Relaxed crystal structures

AsTeSe3 (P21/m), relaxed in r2SCAN+rVV10:
{"group": "P2_1/m", "cell": {"a": 7.44, "b": 3.771, "c": 9.359, "beta": 90.07}, "sites": [["As", "2e", 0.0548, 0.25, 0.1927], ["Te", "2e", 0.4418, 0.25, 0.8095], ["Se", "2e", 0.0387, 0.25, 0.648], ["Se", "2e", 0.3959, 0.25, 0.3438], ["Se", "2e", 0.7775, 0.25, 0.0265]]}

PTeSe3 (P21/m), relaxed in r2SCAN+rVV10:
{"group": "P2_1/m", "cell": {"a": 8.679, "b": 3.602, "c": 8.658, "beta": 104.41}, "sites": [["P", "2e", 0.0583, 0.25, 0.2062], ["Te", "2e", 0.3925, 0.25, 0.7981], ["Se", "2e", -0.0818, 0.25, 0.6109], ["Se", "2e", 0.4605, 0.25, 0.3315], ["Se", "2e", 0.8068, 0.25, 0.0629]]}

SbTeSe3 (P21/m), relaxed in r2SCAN+rVV10:
{"group": "P2_1/m", "cell": {"a": 7.844, "b": 3.878, "c": 9.403, "beta": 101.23}, "sites": [["Sb", "2e", 0.1432, 0.25, 0.2067], ["Te", "2e", 0.3648, 0.25, 0.8053], ["Se", "2e", -0.0937, 0.25, 0.6152], ["Se", "2e", 0.4968, 0.25, 0.3406], ["Se", "2e", 0.7932, 0.25, 0.0404]]}

PTeS3 (P21/m), relaxed in r2SCAN+rVV10:
{"group": "P2_1/m", "cell": {"a": 8.455, "b": 3.419, "c": 8.532, "beta": 106.91}, "sites": [["P", "2e", 0.0577, 0.25, 0.2151], ["Te", "2e", 0.396, 0.25, 0.8108], ["S", "2e", -0.0787, 0.25, 0.613], ["S", "2e", 0.4731, 0.25, 0.3163], ["S", "2e", 0.8196, 0.25, 0.0677]]}

PTeSe3 (R3m), relaxed in r2SCAN+rVV10:
{"group": "R3m", "cell": {"a": 3.969, "c": 25.59}, "sites": [["P", "3a", 0, 0, 0.375], ["Te", "3a", 0, 0, 0.1745], ["Se", "3a", 0, 0, -0.0049], ["Se", "3a", 0, 0, 0.7722], ["Se", "3a", 0, 0, 0.5737]]}

AsTeS3 (P21/m), relaxed in r2SCAN+rVV10:
{"group": "P2_1/m", "cell": {"a": 8.152, "b": 3.537, "c": 8.516, "beta": 86.86}, "sites": [["As", "2e", -0.0139, 0.25, 0.2275], ["Te", "2e", 0.431, 0.25, 0.84], ["S", "2e", 0.1338, 0.25, 0.624], ["S", "2e", 0.4311, 0.25, 0.3243], ["S", "2e", 0.8103, 0.25, 0.0312]]}

AsTeS3 (P21/m), relaxed in LDA:
{"group": "P2_1/m", "cell": {"a": 7.165, "b": 3.593, "c": 8.554, "beta": 102.22}, "sites": [["As", "2e", 0.1161, 0.25, 0.2028], ["Te", "2e", 0.381, 0.25, 0.8094], ["S", "2e", -0.0576, 0.25, 0.6331], ["S", "2e", 0.4931, 0.25, 0.3474], ["S", "2e", 0.8013, 0.25, 0.0292]]}

AsTeS3 (P21/m), relaxed in r2SCAN+rVV10:
{"group": "P2_1/m", "cell": {"a": 7.836, "b": 3.545, "c": 8.938, "beta": 103.64}, "sites": [["As", "2e", 0.0927, 0.25, 0.2094], ["Te", "2e", 0.384, 0.25, 0.8235], ["S", "2e", -0.0589, 0.25, 0.6289], ["S", "2e", 0.5087, 0.25, 0.3274], ["S", "2e", 0.8187, 0.25, 0.047]]}

SbTeS3 (P21/m), relaxed in r2SCAN+rVV10:
{"group": "P2_1/m", "cell": {"a": 7.899, "b": 3.704, "c": 8.74, "beta": 100.5}, "sites": [["Sb", "2e", 0.1468, 0.25, 0.2072], ["Te", "2e", 0.3593, 0.25, 0.8005], ["S", "2e", 0.8907, 0.25, 0.6131], ["S", "2e", 0.4846, 0.25, 0.3255], ["S", "2e", 0.8113, 0.25, 0.0578]]}
